Relaxed structures from a DFT study of these cases:
- a 2-atom Au cluster on θ-TaN(0001), with a full layer of NH in the places of the next N
- a single Au adatom on θ-TaN(0001), with a full layer of NH in the places of the next N
- a 3-atom Au cluster on θ-TaN(0001), with a full layer of NH in the places of the next N
- a 4-atom Au cluster on θ-TaN(0001), with a full layer of NH in the places of the next N
- a 5-atom Au cluster on θ-TaN(0001), with a full layer of NH in the places of the next N
- a 6-atom Au cluster on θ-TaN(0001), with a full layer of NH in the places of the next N

They can include metastable forms and reference structures, such as a clean host or a free molecule. Learned potentials proposed many of the starting structures, and made any amorphous part.

A slab (Au6H12N48Ta48, net moment 0.3 μB), relaxed in r2SCAN+rVV10 with the first 36 atoms held:
114
Lattice="10.1499 0 0 -5.0749 8.79 0 0 0 29.4" pbc="T T F"
Ta 0 0 2
Ta 5.075 0 2
Ta 2.537 1.465 2
Ta 7.612 1.465 2
Ta 0 2.93 2
Ta 5.075 2.93 2
Ta -2.538 4.395 2
Ta 2.537 4.395 2
Ta 0 5.86 2
Ta 5.075 5.86 2
Ta -2.538 7.325 2
Ta 2.537 7.325 2
N 3.383 0 3.44
N 8.458 0 3.44
N 0.846 1.465 3.44
N 5.921 1.465 3.44
N -1.692 2.93 3.44
N 3.383 2.93 3.44
N 0.846 4.395 3.44
N 5.921 4.395 3.44
N -1.692 5.86 3.44
N 3.383 5.86 3.44
N -4.229 7.325 3.44
N 0.846 7.325 3.44
Ta 0 0 4.88
Ta 5.075 0 4.88
Ta 2.537 1.465 4.88
Ta 7.612 1.465 4.88
Ta 0 2.93 4.88
Ta 5.075 2.93 4.88
Ta -2.538 4.395 4.88
Ta 2.537 4.395 4.88
Ta 0 5.86 4.88
Ta 5.075 5.86 4.88
Ta -2.538 7.325 4.88
Ta 2.537 7.325 4.88
N 3.382 0 6.315
N 8.459 -0.001 6.315
N 0.846 1.465 6.314
N 5.92 1.465 6.314
N -1.692 2.931 6.314
N 3.382 2.93 6.316
N 0.846 4.396 6.315
N 5.92 4.395 6.314
N -1.692 5.861 6.316
N 3.383 5.859 6.315
N -4.229 7.325 6.315
N 0.845 7.324 6.314
Ta 0.001 -0.001 7.769
Ta 2.537 1.465 7.771
Ta 7.612 1.465 7.765
Ta 0 2.931 7.769
Ta 5.074 2.93 7.768
Ta -2.538 4.396 7.768
Ta 2.537 4.395 7.771
Ta 0 5.86 7.771
Ta 5.075 5.86 7.771
Ta -2.538 7.325 7.772
Ta 2.537 7.324 7.768
Ta -0.002 8.789 7.769
N 3.388 0 9.176
N 0.842 1.471 9.173
N 5.916 1.459 9.166
N -1.685 2.931 9.166
N 3.383 2.93 9.171
N 0.843 4.39 9.172
N 5.917 4.4 9.171
N -1.692 5.86 9.174
N 3.389 5.86 9.173
N 0.844 7.33 9.172
N 5.918 7.32 9.176
N 3.384 8.789 9.164
Ta 2.542 1.478 10.645
Ta 7.619 1.452 10.625
Ta 0.002 2.935 10.639
Ta 5.056 2.93 10.633
Ta -2.532 4.409 10.635
Ta 2.545 4.382 10.647
Ta -0.014 5.863 10.645
Ta 5.075 5.857 10.649
Ta -2.53 7.311 10.647
Ta 2.548 7.335 10.633
Ta -0.002 8.789 10.641
Ta 5.063 8.788 10.635
N 8.457 0.005 11.841
N 5.933 1.477 11.841
N 8.44 2.925 11.84
N 3.372 0.003 11.869
N 0.845 1.452 11.861
N 3.381 2.928 11.867
N 0.851 4.41 11.867
N 5.932 4.378 11.861
N -1.69 5.857 11.869
N 3.37 5.86 11.868
N -4.226 7.337 11.869
N 0.856 7.317 11.861
H 3.376 0.018 12.883
H 8.438 0.009 12.861
H 0.813 1.453 12.879
H 5.959 1.501 12.861
H 3.428 2.934 12.886
H 8.423 2.908 12.86
H 5.945 4.319 12.879
H 0.848 4.399 12.889
H -1.69 5.821 12.882
H 3.331 5.888 12.888
H 0.904 7.327 12.879
H -4.241 7.368 12.883
Au 4.933 2.987 15.003
Au 0.04 3.091 14.97
Au 2.574 7.278 14.989
Au 6.236 0.702 15.086
Au 8.98 0.76 15.08
Au 7.559 3.109 15.081

A slab (Au6H12N48Ta48), relaxed in RPBE with the first 36 atoms held:
114
Lattice="10.1499 0 0 -5.0749 8.79 0 0 0 29.4" pbc="T T F"
Ta 0 0 2
Ta 5.075 0 2
Ta 2.537 1.465 2
Ta 7.612 1.465 2
Ta 0 2.93 2
Ta 5.075 2.93 2
Ta -2.538 4.395 2
Ta 2.537 4.395 2
Ta 0 5.86 2
Ta 5.075 5.86 2
Ta -2.538 7.325 2
Ta 2.537 7.325 2
N 3.383 0 3.44
N 8.458 0 3.44
N 0.846 1.465 3.44
N 5.921 1.465 3.44
N -1.692 2.93 3.44
N 3.383 2.93 3.44
N 0.846 4.395 3.44
N 5.921 4.395 3.44
N -1.692 5.86 3.44
N 3.383 5.86 3.44
N -4.229 7.325 3.44
N 0.846 7.325 3.44
Ta 0 0 4.88
Ta 5.075 0 4.88
Ta 2.537 1.465 4.88
Ta 7.612 1.465 4.88
Ta 0 2.93 4.88
Ta 5.075 2.93 4.88
Ta -2.538 4.395 4.88
Ta 2.537 4.395 4.88
Ta 0 5.86 4.88
Ta 5.075 5.86 4.88
Ta -2.538 7.325 4.88
Ta 2.537 7.325 4.88
N 3.383 0 6.336
N 8.458 0 6.335
N 0.846 1.465 6.336
N 5.92 1.465 6.335
N -1.692 2.93 6.335
N 3.383 2.93 6.336
N 0.846 4.395 6.336
N 5.92 4.395 6.336
N -1.692 5.86 6.336
N 3.383 5.86 6.336
N -4.229 7.325 6.336
N 0.846 7.325 6.336
Ta 0 0 7.814
Ta 5.074 0 7.814
Ta 2.537 1.465 7.815
Ta 7.612 1.465 7.813
Ta 0 2.93 7.814
Ta 5.074 2.93 7.814
Ta -2.538 4.395 7.814
Ta 2.537 4.395 7.815
Ta 0 5.86 7.814
Ta 5.075 5.86 7.815
Ta -2.538 7.325 7.815
Ta 2.537 7.325 7.814
N 3.383 0.001 9.241
N 8.458 0 9.239
N 0.844 1.466 9.24
N 5.921 1.465 9.239
N -1.692 2.93 9.239
N 3.383 2.93 9.24
N 0.845 4.395 9.24
N 5.92 4.394 9.24
N -1.692 5.86 9.24
N 3.383 5.86 9.24
N 0.847 7.326 9.24
N 5.92 7.325 9.241
Ta -0.001 -0.001 10.726
Ta 5.074 0.001 10.725
Ta 2.535 1.466 10.727
Ta 7.612 1.465 10.724
Ta -0.001 2.932 10.723
Ta 5.074 2.929 10.723
Ta -2.537 4.396 10.725
Ta 2.537 4.395 10.727
Ta 0.001 5.862 10.726
Ta 5.075 5.858 10.727
Ta -2.538 7.325 10.726
Ta 2.539 7.325 10.724
N 3.383 0.001 11.98
N 8.457 0.001 11.977
N 0.843 1.466 11.979
N 5.921 1.465 11.977
N 3.383 2.93 11.979
N 8.457 2.93 11.976
N 0.845 4.395 11.979
N 5.921 4.393 11.978
N -1.691 5.86 11.979
N 3.383 5.86 11.979
N -4.23 7.325 11.98
N 0.847 7.327 11.978
H 3.392 0.005 12.997
H 8.447 0.008 12.996
H 0.822 1.477 12.997
H 5.929 1.469 12.996
H 3.401 2.932 12.998
H 8.457 2.922 12.995
H 0.836 4.381 12.997
H 5.923 4.373 12.996
H -1.692 5.85 12.996
H 3.375 5.872 12.998
H 0.862 7.336 12.996
H 5.913 7.328 12.997
Au 6.132 0.809 16.093
Au 8.931 0.802 16.101
Au 0.06 3.154 16.135
Au 4.859 3.164 16.119
Au 7.536 3.226 16.106
Au 2.451 7.315 16.119

A slab (Au6H12N48Ta48, net moment 0.7 μB), relaxed in r2SCAN+rVV10 with the first 36 atoms held:
114
Lattice="10.1499 0 0 -5.0749 8.79 0 0 0 29.4" pbc="T T F"
Ta 0 0 2
Ta 5.075 0 2
Ta 2.537 1.465 2
Ta 7.612 1.465 2
Ta 0 2.93 2
Ta 5.075 2.93 2
Ta -2.538 4.395 2
Ta 2.537 4.395 2
Ta 0 5.86 2
Ta 5.075 5.86 2
Ta -2.538 7.325 2
Ta 2.537 7.325 2
N 3.383 0 3.44
N 8.458 0 3.44
N 0.846 1.465 3.44
N 5.921 1.465 3.44
N -1.692 2.93 3.44
N 3.383 2.93 3.44
N 0.846 4.395 3.44
N 5.921 4.395 3.44
N -1.692 5.86 3.44
N 3.383 5.86 3.44
N -4.229 7.325 3.44
N 0.846 7.325 3.44
Ta 0 0 4.88
Ta 5.075 0 4.88
Ta 2.537 1.465 4.88
Ta 7.612 1.465 4.88
Ta 0 2.93 4.88
Ta 5.075 2.93 4.88
Ta -2.538 4.395 4.88
Ta 2.537 4.395 4.88
Ta 0 5.86 4.88
Ta 5.075 5.86 4.88
Ta -2.538 7.325 4.88
Ta 2.537 7.325 4.88
N 3.384 0 6.316
N 8.457 0 6.314
N 0.846 1.465 6.314
N 5.919 1.466 6.316
N -1.691 2.93 6.315
N 3.384 2.93 6.316
N 0.846 4.396 6.314
N 5.919 4.394 6.315
N -1.691 5.86 6.314
N 3.382 5.86 6.316
N -4.229 7.325 6.314
N 0.846 7.326 6.316
Ta 5.073 0.003 7.771
Ta 2.539 1.466 7.771
Ta 7.612 1.467 7.768
Ta 0.005 2.928 7.767
Ta 5.072 2.929 7.778
Ta 2.538 4.393 7.773
Ta 7.611 4.393 7.763
Ta 0.002 5.862 7.768
Ta 5.072 5.858 7.766
Ta -2.538 7.325 7.767
Ta 2.537 7.326 7.77
Ta -5.075 8.789 7.768
N 8.463 0.004 9.173
N 0.848 1.461 9.171
N 5.915 1.483 9.186
N 3.384 2.929 9.188
N 8.46 2.924 9.161
N 0.852 4.398 9.174
N 5.915 4.38 9.176
N -1.686 5.863 9.167
N 3.38 5.862 9.172
N 0.84 7.324 9.171
N 5.918 7.324 9.168
N -1.693 8.787 9.172
Ta 5.051 0.011 10.644
Ta 2.544 1.449 10.641
Ta 7.631 1.487 10.633
Ta 0.027 2.911 10.635
Ta 2.539 4.403 10.648
Ta 7.614 4.378 10.615
Ta 0.014 5.882 10.64
Ta 5.048 5.854 10.628
Ta -2.535 7.336 10.636
Ta 2.543 7.317 10.644
Ta -5.07 8.785 10.639
Ta 5.061 2.926 10.682
N -1.672 2.953 11.836
N 5.973 4.451 11.832
N -1.693 5.844 11.843
N 8.448 0.005 11.865
N 5.961 1.423 11.871
N 0.842 1.455 11.875
N 0.819 4.398 11.869
N 3.377 5.874 11.867
N 0.854 7.346 11.868
N 5.925 7.3 11.857
N -1.696 8.776 11.872
N 3.306 2.94 11.99
H 2.624 2.794 12.743
H 6.127 4.607 12.828
H 8.425 0.027 12.88
H 6.081 1.335 12.88
H 0.749 1.459 12.889
H -1.679 2.976 12.855
H 0.737 4.408 12.883
H -1.711 5.813 12.863
H 3.424 5.873 12.88
H 0.842 7.336 12.881
H 5.958 7.251 12.874
H -1.686 8.735 12.887
Au 4.567 3.071 13.862
Au 6.878 2.646 15.029
Au -0.622 2.535 15.149
Au 5.714 5.091 15.112
Au -1.669 4.913 15.169
Au -2.878 7.218 15.18

A slab (Au6H12N48Ta48), relaxed in RPBE with the first 36 atoms held:
114
Lattice="10.1499 0 0 -5.0749 8.79 0 0 0 29.4" pbc="T T F"
Ta 0 0 2
Ta 5.075 0 2
Ta 2.537 1.465 2
Ta 7.612 1.465 2
Ta 0 2.93 2
Ta 5.075 2.93 2
Ta -2.538 4.395 2
Ta 2.537 4.395 2
Ta 0 5.86 2
Ta 5.075 5.86 2
Ta -2.538 7.325 2
Ta 2.537 7.325 2
N 3.383 0 3.44
N 8.458 0 3.44
N 0.846 1.465 3.44
N 5.921 1.465 3.44
N -1.692 2.93 3.44
N 3.383 2.93 3.44
N 0.846 4.395 3.44
N 5.921 4.395 3.44
N -1.692 5.86 3.44
N 3.383 5.86 3.44
N -4.229 7.325 3.44
N 0.846 7.325 3.44
Ta 0 0 4.88
Ta 5.075 0 4.88
Ta 2.537 1.465 4.88
Ta 7.612 1.465 4.88
Ta 0 2.93 4.88
Ta 5.075 2.93 4.88
Ta -2.538 4.395 4.88
Ta 2.537 4.395 4.88
Ta 0 5.86 4.88
Ta 5.075 5.86 4.88
Ta -2.538 7.325 4.88
Ta 2.537 7.325 4.88
N 3.383 0 6.335
N 8.458 0 6.335
N 0.846 1.465 6.336
N 5.921 1.465 6.335
N -1.692 2.93 6.335
N 3.383 2.93 6.335
N 0.846 4.395 6.335
N 5.921 4.395 6.335
N -1.692 5.86 6.335
N 3.383 5.86 6.335
N -4.229 7.325 6.335
N 0.846 7.325 6.335
Ta 0 0 7.815
Ta 5.075 0 7.814
Ta 2.537 1.465 7.814
Ta 7.612 1.465 7.814
Ta 0 2.93 7.815
Ta 5.075 2.93 7.813
Ta -2.537 4.396 7.814
Ta 2.537 4.395 7.814
Ta 0 5.86 7.815
Ta 5.075 5.86 7.814
Ta -2.537 7.326 7.814
Ta 2.537 7.325 7.815
N 3.384 0.001 9.239
N 8.458 -0.001 9.241
N 0.845 1.465 9.241
N 5.921 1.466 9.237
N -1.692 2.93 9.24
N 3.384 2.93 9.236
N 0.845 4.395 9.241
N 5.921 4.395 9.238
N -1.692 5.861 9.24
N 3.384 5.86 9.24
N -4.229 7.325 9.241
N 0.846 7.325 9.241
Ta 0.001 0 10.726
Ta 5.075 0.001 10.726
Ta 2.537 1.466 10.728
Ta 7.612 1.464 10.726
Ta 0 2.93 10.725
Ta 5.074 2.93 10.72
Ta -2.538 4.396 10.724
Ta 2.537 4.394 10.729
Ta 0.001 5.861 10.726
Ta 5.075 5.86 10.725
Ta -2.536 7.327 10.727
Ta 2.538 7.324 10.726
N 3.384 0.002 11.983
N 8.459 0 11.981
N 0.846 1.464 11.982
N 5.92 1.466 11.979
N -1.692 2.93 11.98
N 3.382 2.93 11.982
N 0.845 4.397 11.982
N 5.921 4.394 11.976
N -1.691 5.86 11.981
N 3.383 5.859 11.982
N 0.845 7.326 11.982
N 5.92 7.324 11.981
H 3.388 0.01 13.001
H 8.456 0.004 12.999
H 0.845 1.465 13
H 5.928 1.483 13.004
H 3.395 2.929 13.011
H 8.446 2.93 12.998
H 0.845 4.395 13
H 5.918 4.377 12.996
H -1.697 5.855 12.998
H 3.389 5.852 13
H 0.846 7.328 12.999
H 5.921 7.32 12.999
Au 4.777 2.696 15.078
Au 4.726 4.332 17.18
Au 5.998 1.846 17.289
Au 4.735 5.852 19.356
Au 7.166 1.124 19.56
Au 5.97 3.503 19.563
